Relaxed point defects in Cu2ZnSiTe2Se2 (C2)

Each is one defect in a periodic cell, named by the atoms that it adds and removes. Nearby atoms may have rearranged, and its site needn't be the most stable one. Unless it was free, the lattice is the bulk crystal's, which may come from another functional.

Mn in place of one Zn atom (Cu12MnSe12Si6Te12Zn5, charge +3, atomic moments summing to 3.7 μB), loosely relaxed in r2SCAN:
48
Lattice="-3.8809 8.6401 -5.1669 3.8809 8.6401 5.1669 5.02 0 -10.3143" pbc="T T T"
Se 1.748 10.01 -13.437
Cu 2.511 5.768 -11.77
Cu 2.529 11.517 -11.734
Te 0.622 7.266 -10.945
Te 3.04 10.154 -9.656
Te 2.96 4.457 -9.623
Cu 1.143 8.644 -8.868
Se -0.741 10.039 -8.357
Se 5.638 7.152 -8.331
Se 5.649 12.932 -8.343
Si 3.751 0.101 -7.713
Si 3.756 5.915 -7.707
Si 3.776 11.657 -7.741
Se 1.9 12.92 -7.152
Se 1.886 7.178 -7.122
Cu 0.013 5.766 -6.598
Cu 6.417 8.639 -6.602
Cu 0.029 11.499 -6.609
Te 4.517 4.41 -5.809
Te -1.876 7.284 -5.817
Te 4.522 10.165 -5.827
Zn 2.514 2.789 -5.157
Zn 2.512 8.564 -5.158
Zn 2.512 14.262 -5.159
Te 0.51 4.409 -4.506
Te 6.904 7.28 -4.497
Te 0.505 10.167 -4.49
Cu 5.011 5.766 -3.716
Cu -1.386 8.641 -3.711
Cu 4.996 11.499 -3.708
Se 3.139 7.18 -3.194
Se 3.125 12.92 -3.164
Si 1.275 0.101 -2.604
Si 1.271 5.914 -2.609
Si 1.251 11.656 -2.575
Se -0.611 7.152 -1.984
Se 5.769 10.041 -1.958
Se -0.622 12.932 -1.972
Cu 3.886 8.645 -1.447
Te 2.067 4.458 -0.693
Te 1.988 10.154 -0.659
Mn 0.004 2.78 -0.002
Zn 0.003 8.518 -0.001
Zn 0.005 14.305 -0.001
Te 4.403 7.265 0.628
Cu 2.497 11.518 1.419
Cu 2.516 5.767 1.456
Se 3.279 10.01 3.119

Mn in place of one Zn atom (Cu12MnSe12Si6Te12Zn5, charge +1, atomic moments summing to 3.7 μB), loosely relaxed in r2SCAN:
48
Lattice="-3.8809 8.6401 -5.1669 3.8809 8.6401 5.1669 5.02 0 -10.3143" pbc="T T T"
Se 1.766 9.998 -13.447
Cu 2.511 5.766 -11.753
Cu 2.532 11.515 -11.741
Te 0.623 7.273 -10.968
Te 2.983 4.454 -9.625
Te 3.023 10.169 -9.643
Cu 1.136 8.64 -8.881
Se 5.64 7.165 -8.339
Se -0.751 10.043 -8.349
Se 5.633 12.922 -8.327
Si 3.757 0.119 -7.716
Si 3.765 5.923 -7.717
Si 3.763 11.663 -7.73
Se 1.887 7.171 -7.13
Se 1.887 12.921 -7.14
Cu 0.01 5.751 -6.593
Cu 6.393 8.619 -6.582
Cu 0.015 11.502 -6.593
Te 4.52 4.407 -5.821
Te -1.878 7.277 -5.834
Te 4.513 10.161 -5.824
Zn 2.512 2.797 -5.157
Zn 2.512 8.55 -5.158
Zn 2.514 14.286 -5.158
Te 0.505 4.407 -4.494
Te 6.905 7.276 -4.482
Te 0.515 10.163 -4.492
Cu 5.016 5.75 -3.722
Cu -1.364 8.62 -3.733
Cu 5.012 11.502 -3.723
Se 3.139 7.172 -3.185
Se 3.139 12.921 -3.176
Si 1.269 0.119 -2.6
Si 1.262 5.924 -2.599
Si 1.263 11.663 -2.586
Se -0.614 7.164 -1.977
Se 5.778 10.044 -1.967
Se -0.607 12.922 -1.988
Cu 3.894 8.64 -1.433
Te 2.046 4.457 -0.691
Te 2.004 10.167 -0.675
Mn 0.006 2.756 -0.001
Zn 0.002 8.554 -0.001
Zn 0.004 14.298 -0.001
Te 4.403 7.271 0.653
Cu 2.514 5.765 1.44
Cu 2.493 11.514 1.424
Se 3.261 10 3.131

Mn in place of one Zn atom (Cu12MnSe12Si6Te12Zn5, charge -1, atomic moments summing to 3.8 μB), loosely relaxed in r2SCAN:
48
Lattice="-3.8809 8.6401 -5.1669 3.8809 8.6401 5.1669 5.02 0 -10.3143" pbc="T T T"
Se 1.79 10.039 -13.488
Cu 2.525 5.747 -11.755
Cu 2.527 11.507 -11.738
Te 0.633 7.257 -10.982
Te 2.987 4.404 -9.65
Te 3.016 10.157 -9.644
Cu 1.131 8.612 -8.891
Se -0.746 10.035 -8.36
Se 5.634 7.161 -8.338
Se 5.633 12.929 -8.35
Si 3.79 0.158 -7.709
Si 3.736 5.922 -7.748
Si 3.77 11.672 -7.743
Se 1.877 7.184 -7.11
Se 1.898 12.916 -7.133
Cu 0.006 5.744 -6.592
Cu 6.4 8.607 -6.579
Cu 0.022 11.491 -6.602
Te -1.878 7.29 -5.858
Te 4.514 4.416 -5.833
Te 4.515 10.167 -5.838
Zn 2.511 2.805 -5.158
Zn 2.514 8.571 -5.157
Zn 2.515 14.307 -5.157
Te 0.51 4.415 -4.482
Te 6.905 7.29 -4.457
Te 0.512 10.168 -4.478
Cu 5.022 5.743 -3.722
Cu -1.372 8.606 -3.737
Cu 5.004 11.491 -3.714
Se 3.15 7.183 -3.205
Se 3.129 12.916 -3.181
Si 1.236 0.157 -2.608
Si 1.291 5.921 -2.568
Si 1.257 11.671 -2.571
Se -0.607 7.16 -1.978
Se 5.772 10.035 -1.957
Se -0.608 12.927 -1.965
Cu 3.897 8.611 -1.424
Te 2.041 4.404 -0.665
Te 2.011 10.155 -0.671
Mn 0.004 2.775 -0.001
Zn 0.002 8.55 -0.002
Zn 0.002 14.343 0
Te 4.394 7.254 0.665
Cu 2.503 5.747 1.441
Cu 2.497 11.507 1.423
Se 3.237 10.039 3.172

Mn in place of one Zn atom (Cu12MnSe12Si6Te12Zn5, charge -3, atomic moments summing to 2.6 μB), loosely relaxed in r2SCAN:
48
Lattice="-3.8809 8.6401 -5.1669 3.8809 8.6401 5.1669 5.02 0 -10.3143" pbc="T T T"
Se 1.842 10.049 -13.497
Cu 2.524 5.743 -11.75
Cu 2.526 11.51 -11.729
Te 0.625 7.225 -10.946
Te 3.008 4.334 -9.707
Te 3.041 10.148 -9.646
Cu 1.139 8.622 -8.889
Se -0.695 10.091 -8.393
Se 5.666 12.966 -8.382
Se 5.649 7.169 -8.347
Si 3.718 5.921 -7.775
Si 3.782 0.19 -7.684
Si 3.799 11.681 -7.742
Se 1.85 7.214 -7.089
Se 1.896 12.922 -7.142
Cu 0.007 5.75 -6.579
Cu 6.382 8.591 -6.556
Cu 0.032 11.496 -6.591
Te -1.901 7.272 -5.865
Te 4.5 4.408 -5.836
Te 4.492 10.135 -5.821
Zn 2.512 2.832 -5.158
Zn 2.514 8.567 -5.157
Zn 2.514 14.276 -5.158
Te 0.526 4.408 -4.479
Te 6.928 7.275 -4.452
Te 0.536 10.135 -4.495
Cu -1.355 8.59 -3.76
Cu 5.022 5.749 -3.736
Cu 4.994 11.497 -3.725
Se 3.177 7.213 -3.226
Se 3.13 12.922 -3.173
Si 1.245 0.19 -2.631
Si 1.229 11.68 -2.572
Si 1.309 5.921 -2.54
Se -0.623 7.169 -1.969
Se 5.722 10.092 -1.924
Se -0.639 12.965 -1.933
Cu 3.891 8.621 -1.427
Te 1.986 10.144 -0.669
Te 2.019 4.334 -0.608
Mn 0.003 2.723 0
Zn 0.001 8.532 0
Zn 0.001 14.361 -0.001
Te 4.403 7.225 0.63
Cu 2.503 5.744 1.436
Cu 2.5 11.509 1.413
Se 3.185 10.05 3.182

Mn in place of one Zn atom (Cu12MnSe12Si6Te12Zn5, charge -2, atomic moments summing to 3.2 μB), loosely relaxed in r2SCAN:
48
Lattice="-3.8809 8.6401 -5.1669 3.8809 8.6401 5.1669 5.02 0 -10.3143" pbc="T T T"
Se 1.8 10.036 -13.458
Cu 2.533 5.74 -11.755
Cu 2.527 11.52 -11.711
Te 0.643 7.244 -10.957
Te 3.004 4.32 -9.72
Te 3.031 10.158 -9.632
Cu 1.122 8.635 -8.881
Se -0.753 10.055 -8.367
Se 5.644 12.946 -8.368
Se 5.649 7.171 -8.331
Si 3.706 5.923 -7.785
Si 3.793 0.152 -7.688
Si 3.787 11.678 -7.737
Se 1.838 7.22 -7.09
Se 1.9 12.914 -7.14
Cu -0.003 5.752 -6.586
Cu 6.397 8.622 -6.571
Cu 0.029 11.488 -6.592
Te -1.891 7.298 -5.859
Te 4.506 4.42 -5.831
Te 4.487 10.153 -5.835
Zn 2.512 2.829 -5.158
Zn 2.514 8.566 -5.158
Zn 2.515 14.296 -5.158
Te 0.518 4.421 -4.485
Te 6.917 7.297 -4.455
Te 0.542 10.155 -4.481
Cu 5.031 5.749 -3.729
Cu -1.367 8.623 -3.743
Cu 4.996 11.488 -3.724
Se 3.19 7.22 -3.225
Se 3.126 12.915 -3.174
Si 1.235 0.151 -2.627
Si 1.239 11.679 -2.577
Si 1.321 5.923 -2.531
Se -0.623 7.17 -1.985
Se 5.78 10.056 -1.949
Se -0.618 12.946 -1.948
Cu 3.906 8.635 -1.432
Te 1.994 10.156 -0.683
Te 2.022 4.322 -0.595
Mn 0.003 2.703 -0.001
Zn 0.001 8.529 -0.001
Zn 0.002 14.352 -0.001
Te 4.386 7.242 0.642
Cu 2.494 5.742 1.44
Cu 2.499 11.519 1.395
Se 3.228 10.036 3.141

Mn in place of one Zn atom (Cu12MnSe12Si6Te12Zn5, atomic moments summing to 4.5 μB), loosely relaxed in r2SCAN:
48
Lattice="-3.8809 8.6401 -5.1669 3.8809 8.6401 5.1669 5.02 0 -10.3143" pbc="T T T"
Se 1.765 9.985 -13.433
Cu 2.525 5.741 -11.747
Cu 2.531 11.5 -11.724
Te 0.636 7.261 -10.972
Zn 5.024 8.557 -10.304
Te 2.975 4.446 -9.6
Te 3.019 10.155 -9.622
Cu 1.134 8.612 -8.874
Se 5.641 7.152 -8.33
Se -0.747 10.032 -8.348
Se 5.638 12.915 -8.329
Si 3.759 0.121 -7.697
Si 3.764 5.926 -7.708
Si 3.771 11.665 -7.726
Se 1.894 7.166 -7.108
Se 1.903 12.909 -7.12
Cu 0.022 5.73 -6.581
Cu 6.399 8.602 -6.569
Cu 0.02 11.488 -6.588
Te 4.524 4.404 -5.815
Te -1.861 7.275 -5.838
Te 4.523 10.162 -5.826
Zn 2.514 2.796 -5.155
Zn 2.515 8.568 -5.143
Zn 2.523 14.294 -5.141
Te 0.509 4.399 -4.474
Te 6.9 7.274 -4.456
Te 0.506 10.165 -4.47
Cu 5.021 5.731 -3.706
Cu -1.366 8.602 -3.722
Cu 5.008 11.486 -3.712
Se 3.143 7.165 -3.183
Se 3.133 12.907 -3.164
Si 1.274 0.122 -2.597
Si 1.272 5.926 -2.587
Si 1.262 11.665 -2.568
Se -0.605 7.152 -1.964
Se 5.777 10.029 -1.954
Se -0.605 12.912 -1.959
Cu 3.9 8.61 -1.413
Te 2.06 4.452 -0.693
Te 2.012 10.153 -0.673
Mn 0.011 2.755 0.012
Zn 0.013 14.324 0.011
Te 4.401 7.257 0.68
Cu 2.496 11.499 1.428
Cu 2.514 5.74 1.459
Se 3.268 9.988 3.14

Mn in place of one Zn atom (Cu12MnSe12Si6Te12Zn5, charge +2, atomic moments summing to 4.5 μB), loosely relaxed in r2SCAN:
48
Lattice="-3.8809 8.6401 -5.1669 3.8809 8.6401 5.1669 5.02 0 -10.3143" pbc="T T T"
Se 1.757 10.001 -13.432
Cu 2.515 5.766 -11.757
Cu 2.529 11.521 -11.731
Te 0.622 7.263 -10.959
Te 3.036 10.156 -9.651
Te 2.984 4.451 -9.628
Cu 1.141 8.639 -8.881
Se -0.742 10.043 -8.353
Se 5.646 7.169 -8.327
Se 5.643 12.927 -8.332
Si 3.753 0.108 -7.705
Si 3.768 5.916 -7.718
Si 3.771 11.653 -7.736
Se 1.895 12.923 -7.152
Se 1.893 7.179 -7.128
Cu 0.015 5.768 -6.594
Cu 6.403 8.641 -6.58
Cu 0.02 11.514 -6.606
Te 4.513 4.408 -5.81
Te -1.881 7.282 -5.828
Te 4.514 10.171 -5.812
Zn 2.514 2.786 -5.157
Zn 2.512 8.557 -5.158
Zn 2.512 14.268 -5.158
Te 0.511 4.408 -4.505
Te 6.909 7.281 -4.487
Te 0.513 10.171 -4.502
Cu 5.01 5.768 -3.721
Cu -1.374 8.64 -3.734
Cu 5.006 11.515 -3.709
Se 3.133 7.181 -3.188
Se 3.131 12.923 -3.164
Si 1.275 0.109 -2.611
Si 1.259 5.916 -2.598
Si 1.256 11.653 -2.579
Se -0.619 7.167 -1.988
Se 5.771 10.044 -1.963
Se -0.617 12.926 -1.984
Cu 3.888 8.64 -1.434
Te 2.042 4.452 -0.688
Te 1.991 10.155 -0.664
Mn 0.004 2.741 -0.001
Zn 0.002 8.523 -0.001
Zn 0.004 14.29 -0.001
Te 4.403 7.264 0.644
Cu 2.511 5.766 1.442
Cu 2.496 11.52 1.414
Se 3.271 10.001 3.114
